Relaxed structures: Fm-3m TaN(100) on Pmn21 WTe2(001)

9 cells of TaN(100) on 4 of WTe2(001), with [01-3] along [100]; the film is strained by +3.5% and −2.1% in the plane and +0.0% along its normal. The learned potential PET-MAD placed the film on the substrate, for up to three pairs of terminations. DFT then relaxed up to 6 Å on each side of the interface, with the rest of the substrate held and the rest of the film rigid, and the same atoms of each slab alone.

The interface (54 N, 54 Ta, 32 Te and 16 W atoms), relaxed in r2SCAN+rVV10:
156
Lattice="-6.9933 0 0 -3.4966 -12.5588 0 0 0 38.4" pbc="T T F"
Te -8.733 -10.681 6.625
Te -5.237 -10.681 6.625
Te -5.237 -4.402 6.625
Te -1.74 -4.402 6.625
Te -6.99 -7.57 7.233
Te -3.493 -7.57 7.233
Te -6.99 -1.291 7.233
Te -3.493 -1.291 7.233
W -6.987 -10.053 8.601
W -3.49 -10.053 8.601
W -6.987 -3.774 8.601
W -3.49 -3.774 8.601
W -8.743 -12.286 8.812
W -5.247 -12.286 8.812
W -5.247 -6.007 8.812
W -1.75 -6.007 8.812
Te -8.746 -8.496 10.167
Te -5.249 -8.496 10.167
Te -5.249 -2.216 10.167
Te -1.752 -2.216 10.167
Te -6.993 -11.664 10.789
Te -3.497 -11.664 10.789
Te -6.993 -5.384 10.789
Te -3.497 -5.384 10.789
Te -6.975 -7.965 13.775
Te -3.453 -1.699 13.836
Te -3.468 -8.053 13.913
Te -6.991 -1.729 13.939
Te -5.255 -11.091 14.385
Te -5.212 -4.776 14.384
Te -8.726 -11.146 14.533
Te -1.766 -4.84 14.48
W -8.581 -8.62 15.834
W -5.345 -8.638 15.81
W -5.135 -2.322 15.841
W -1.799 -2.371 15.871
W -3.638 -6.382 16.004
W -6.907 -6.342 15.958
W -3.37 -0.095 16.029
W -0.187 -0.075 16.044
Te -3.507 -10.081 17.366
Te -3.583 -3.977 17.44
Te -6.96 -3.845 17.405
Te -6.982 -10.199 17.473
Te -8.729 -6.871 17.846
Te -5.313 -7.072 17.934
Te -5.27 -0.621 17.861
Te -1.823 -0.824 18.048
N -5.071 -9.572 20.396
N -1.902 -3.966 20.373
N -6.546 -12.338 20.537
N -9.226 -10.95 20.461
N -6.098 -5.366 20.476
Ta -7.009 -10.294 20.63
N -7.825 -8.295 20.615
N -3.446 -6.879 20.585
Ta -3.847 -4.656 20.639
Ta -6.912 -3.493 20.6
N -4.708 -2.636 20.594
Ta -4.383 -11.664 20.744
Ta -3.071 -9.074 20.656
Ta -5.653 -7.421 20.708
Ta -8.323 -6.157 20.686
Ta -2.535 -1.824 20.733
N -7.306 -1.279 20.676
Ta -5.243 -0.458 20.725
Ta -1.942 -4.127 22.649
Ta -6.803 -12.509 22.719
Ta -9.388 -11.132 22.696
Ta -5.004 -9.707 22.665
Ta -7.71 -8.203 22.726
Ta -3.721 -6.856 22.707
Ta -6.362 -5.531 22.685
Ta -4.547 -2.693 22.698
N -7.22 -10.348 22.821
N -2.856 -8.911 22.819
N -4.176 -4.795 22.848
N -6.777 -3.36 22.805
Ta -0.578 -1.34 22.761
N -4.6 -11.83 22.906
N -8.515 -6.231 22.914
N -5.415 -0.717 22.94
N -5.694 -7.63 22.97
N -2.571 -2.04 22.974
N -6.595 -12.414 24.912
N -9.3 -11.004 24.897
N -5.032 -9.61 24.886
N -7.752 -8.236 24.938
N -3.477 -6.84 24.907
N -6.202 -5.436 24.889
N -1.926 -4.039 24.878
N -4.654 -2.649 24.929
N -0.377 -1.252 24.949
Ta -4.436 -11.697 25.145
Ta -8.331 -6.128 25.149
Ta -4.035 -4.73 25.148
Ta -7.137 -10.31 25.153
Ta -2.884 -8.92 25.154
Ta -5.591 -7.509 25.182
Ta -6.766 -3.347 25.152
Ta -2.503 -1.934 25.18
Ta -5.227 -0.537 25.152
Ta -9.616 -11.294 27.132
Ta -5.343 -9.899 27.132
Ta -8.062 -8.503 27.132
Ta -3.789 -7.108 27.132
Ta -6.508 -5.712 27.132
Ta -2.235 -4.317 27.132
Ta -4.954 -2.921 27.132
Ta -0.681 -1.526 27.132
Ta -3.4 -0.131 27.132
N -4.776 -11.997 27.308
N -7.495 -10.602 27.308
N -3.222 -9.207 27.308
N -5.941 -7.811 27.308
N -8.661 -6.416 27.308
N -4.387 -5.02 27.308
N -7.107 -3.625 27.308
N -2.833 -2.229 27.308
N -5.553 -0.834 27.308
N -9.526 -11.219 29.325
N -5.252 -9.823 29.325
N -7.972 -8.428 29.325
N -3.698 -7.033 29.325
N -6.417 -5.637 29.325
N -2.144 -4.242 29.325
N -4.863 -2.846 29.325
N -0.59 -1.451 29.325
N -3.309 -0.056 29.325
Ta -4.673 -11.926 29.557
Ta -7.392 -10.531 29.557
Ta -3.118 -9.136 29.557
Ta -5.838 -7.74 29.557
Ta -8.558 -6.345 29.557
Ta -4.284 -4.949 29.557
Ta -7.004 -3.554 29.557
Ta -2.73 -2.158 29.557
Ta -5.45 -0.763 29.557
Ta -9.666 -11.354 31.478
Ta -5.392 -9.959 31.478
Ta -8.112 -8.563 31.478
Ta -3.838 -7.168 31.478
Ta -6.558 -5.772 31.478
Ta -2.284 -4.377 31.478
Ta -5.003 -2.981 31.478
Ta -0.73 -1.586 31.478
Ta -3.449 -0.191 31.478
N -4.806 -12.049 31.827
N -7.525 -10.653 31.827
N -3.252 -9.258 31.827
N -5.971 -7.862 31.827
N -8.691 -6.467 31.827
N -4.417 -5.071 31.827
N -7.137 -3.676 31.827
N -2.863 -2.281 31.827
N -5.583 -0.885 31.827

The strained slab of Fm-3m TaN(100) alone (54 N and 54 Ta atoms), relaxed in r2SCAN+rVV10:
108
Lattice="-6.9933 0 0 -3.4966 -12.5588 0 0 0 25.6" pbc="T T F"
N -6.397 -12.23 7.105
N -9.121 -10.836 7.112
N -4.843 -9.438 7.114
N -7.561 -8.044 7.11
N -3.29 -6.648 7.109
N -6.008 -5.25 7.11
N -1.735 -3.857 7.112
N -4.456 -2.463 7.111
N -7.172 -1.064 7.109
Ta -4.253 -11.527 7.481
Ta -6.968 -10.133 7.482
Ta -2.689 -8.735 7.481
Ta -5.413 -7.338 7.481
Ta -8.13 -5.945 7.481
Ta -3.857 -4.55 7.481
Ta -6.581 -3.151 7.482
Ta -2.301 -1.758 7.481
Ta -5.018 -0.363 7.48
Ta -6.534 -12.315 9.412
Ta -9.261 -10.923 9.414
Ta -4.98 -9.532 9.415
Ta -7.704 -8.13 9.413
Ta -3.428 -6.737 9.413
Ta -6.142 -5.345 9.413
Ta -1.881 -3.945 9.413
Ta -4.599 -2.551 9.415
Ta -7.303 -1.158 9.414
N -4.405 -11.633 9.605
N -7.127 -10.23 9.604
N -2.851 -8.836 9.605
N -5.57 -7.445 9.604
N -8.289 -6.042 9.603
N -4.018 -4.651 9.605
N -6.74 -3.262 9.604
N -2.46 -1.856 9.602
N -5.176 -0.461 9.604
N -6.418 -12.235 11.608
N -9.14 -10.84 11.606
N -4.866 -9.442 11.61
N -7.585 -8.049 11.609
N -3.311 -6.654 11.606
N -6.03 -5.256 11.609
N -1.758 -3.863 11.609
N -4.478 -2.468 11.607
N -7.195 -1.069 11.609
Ta -6.598 -3.16 11.85
Ta -4.266 -11.533 11.851
Ta -6.987 -10.138 11.851
Ta -2.714 -8.74 11.852
Ta -5.431 -7.346 11.85
Ta -8.151 -5.952 11.851
Ta -3.88 -4.554 11.852
Ta -2.324 -1.765 11.85
Ta -5.043 -0.367 11.852
Ta -6.736 -12.492 13.824
Ta -9.456 -11.096 13.824
Ta -5.182 -9.701 13.824
Ta -7.902 -8.305 13.824
Ta -3.628 -6.91 13.824
Ta -6.348 -5.514 13.824
Ta -2.074 -4.119 13.824
Ta -4.793 -2.724 13.824
Ta -0.52 -1.328 13.824
N -4.615 -11.8 14.001
N -7.335 -10.404 14.001
N -3.061 -9.009 14.001
N -5.78 -7.613 14.001
N -8.5 -6.218 14.001
N -4.226 -4.822 14.001
N -6.946 -3.427 14.001
N -2.672 -2.032 14.001
N -5.392 -0.636 14.001
N -6.645 -12.416 16.018
N -9.365 -11.021 16.018
N -5.091 -9.626 16.018
N -7.811 -8.23 16.018
N -3.537 -6.835 16.018
N -6.257 -5.439 16.018
N -1.983 -4.044 16.018
N -4.703 -2.648 16.018
N -0.429 -1.253 16.018
Ta -4.512 -11.728 16.25
Ta -7.231 -10.333 16.25
Ta -2.958 -8.938 16.25
Ta -5.677 -7.542 16.25
Ta -8.397 -6.147 16.25
Ta -4.123 -4.751 16.25
Ta -6.843 -3.356 16.25
Ta -2.569 -1.961 16.25
Ta -5.289 -0.565 16.25
Ta -6.785 -12.552 18.171
Ta -9.505 -11.156 18.171
Ta -5.231 -9.761 18.171
Ta -7.951 -8.365 18.171
Ta -3.677 -6.97 18.171
Ta -6.397 -5.574 18.171
Ta -2.123 -4.179 18.171
Ta -4.843 -2.784 18.171
Ta -0.569 -1.388 18.171
N -4.645 -11.851 18.52
N -7.364 -10.455 18.52
N -3.091 -9.06 18.52
N -5.81 -7.664 18.52
N -8.53 -6.269 18.52
N -4.256 -4.873 18.52
N -6.976 -3.478 18.52
N -2.702 -2.083 18.52
N -5.422 -0.687 18.52
